Relaxed surfaces of Al4C3 (R-3m)

Miller indices refer to the conventional cell with roughly a = 3.3 Å, c = 25.0 Å. A slab's termination, or an adsorbate's site, needn't be the most stable one. Unless it was free, the lattice is the bulk crystal's, which may come from another functional.

A (11-20) slab (28 Al and 21 C atoms), relaxed in r2SCAN+rVV10:
49
Lattice="5.7744 0 0 1.9248 8.3093 0 0 0 23.9215" pbc="T T F"
C 1.883 2.921 6.858
Al 5.765 3.397 6.949
Al 1.934 4.912 6.949
C 5.817 5.388 6.858
Al 1.642 1.044 7.129
Al 6.057 7.265 7.129
C 0 0 7.235
C 2.887 0 8.629
Al 4.815 1.012 8.64
C 4.792 2.94 8.568
Al 2.87 3.212 8.59
Al 4.829 5.098 8.59
C 2.907 5.369 8.568
Al 2.884 7.297 8.64
Al 1.904 0.973 10.314
C 1.918 2.898 10.28
Al 5.764 3.262 10.274
Al 1.935 5.047 10.274
C 5.782 5.411 10.28
Al 5.795 7.336 10.314
C 0 0 10.353
C 2.887 0 11.961
Al 4.841 0.988 11.961
C 4.812 2.915 11.961
Al 2.882 3.236 11.961
Al 4.817 5.074 11.961
C 2.888 5.395 11.961
Al 2.858 7.321 11.961
C 0 0 13.568
Al 1.904 0.973 13.608
C 1.918 2.898 13.642
Al 5.764 3.262 13.648
Al 1.935 5.047 13.648
C 5.782 5.411 13.642
Al 5.795 7.336 13.608
C 2.887 0 15.293
Al 4.815 1.012 15.281
Al 2.87 3.212 15.331
Al 4.829 5.098 15.331
Al 2.884 7.297 15.281
C 4.792 2.94 15.354
C 2.907 5.369 15.354
C 0 0 16.687
Al 1.642 1.044 16.793
Al 6.057 7.265 16.793
Al 5.765 3.397 16.973
Al 1.934 4.912 16.973
C 1.883 2.921 17.063
C 5.817 5.388 17.063

A (11-20) slab (40 Al and 30 C atoms), relaxed in r2SCAN+rVV10 with the first 28 atoms held:
70
Lattice="5.7744 0 0 1.9248 8.3093 0 0 0 28.9223" pbc="T T F"
C 2.887 0 11.961
Al 4.812 0.994 11.961
C 4.812 2.906 11.961
Al 2.887 3.243 11.961
Al 4.812 5.066 11.961
C 2.887 5.403 11.961
Al 2.887 7.316 11.961
C 0 0 13.628
Al 1.925 0.994 13.628
C 1.925 2.906 13.628
Al 5.774 3.243 13.628
Al 1.925 5.066 13.628
C 5.774 5.403 13.628
Al 5.774 7.316 13.628
C 2.887 0 15.295
Al 4.812 0.994 15.295
C 4.812 2.906 15.295
Al 2.887 3.243 15.295
Al 4.812 5.066 15.295
C 2.887 5.403 15.295
Al 2.887 7.316 15.295
C 0 0 16.962
Al 1.925 0.994 16.962
C 1.925 2.906 16.962
Al 5.774 3.243 16.962
Al 1.925 5.066 16.962
C 5.774 5.403 16.962
Al 5.774 7.316 16.962
C 1.882 2.921 6.86
Al 5.765 3.398 6.949
Al 1.934 4.912 6.949
C 5.817 5.389 6.86
Al 1.642 1.045 7.14
Al 6.057 7.264 7.14
C 0 0 7.254
C 2.887 0 8.636
Al 4.81 1.015 8.649
C 4.792 2.941 8.568
Al 2.87 3.214 8.591
Al 4.829 5.095 8.591
C 2.907 5.369 8.568
Al 2.889 7.295 8.649
Al 1.904 0.978 10.321
C 1.919 2.902 10.28
Al 5.764 3.26 10.275
Al 1.935 5.05 10.275
C 5.78 5.408 10.28
Al 5.795 7.331 10.321
C 0 0 10.381
C 2.887 0 18.541
Al 4.791 0.978 18.601
C 4.807 2.902 18.642
Al 2.877 3.26 18.647
Al 4.822 5.05 18.647
C 2.893 5.408 18.642
Al 2.908 7.331 18.601
C 0 0 20.286
Al 1.923 1.015 20.274
Al 5.757 3.214 20.331
Al 1.942 5.095 20.331
Al 5.776 7.295 20.274
C 1.905 2.941 20.355
C 5.794 5.369 20.355
C 2.887 0 21.669
Al 4.529 1.045 21.782
Al 3.17 7.264 21.782
Al 2.878 3.398 21.973
Al 4.821 4.912 21.973
C 4.769 2.921 22.062
C 2.93 5.389 22.062
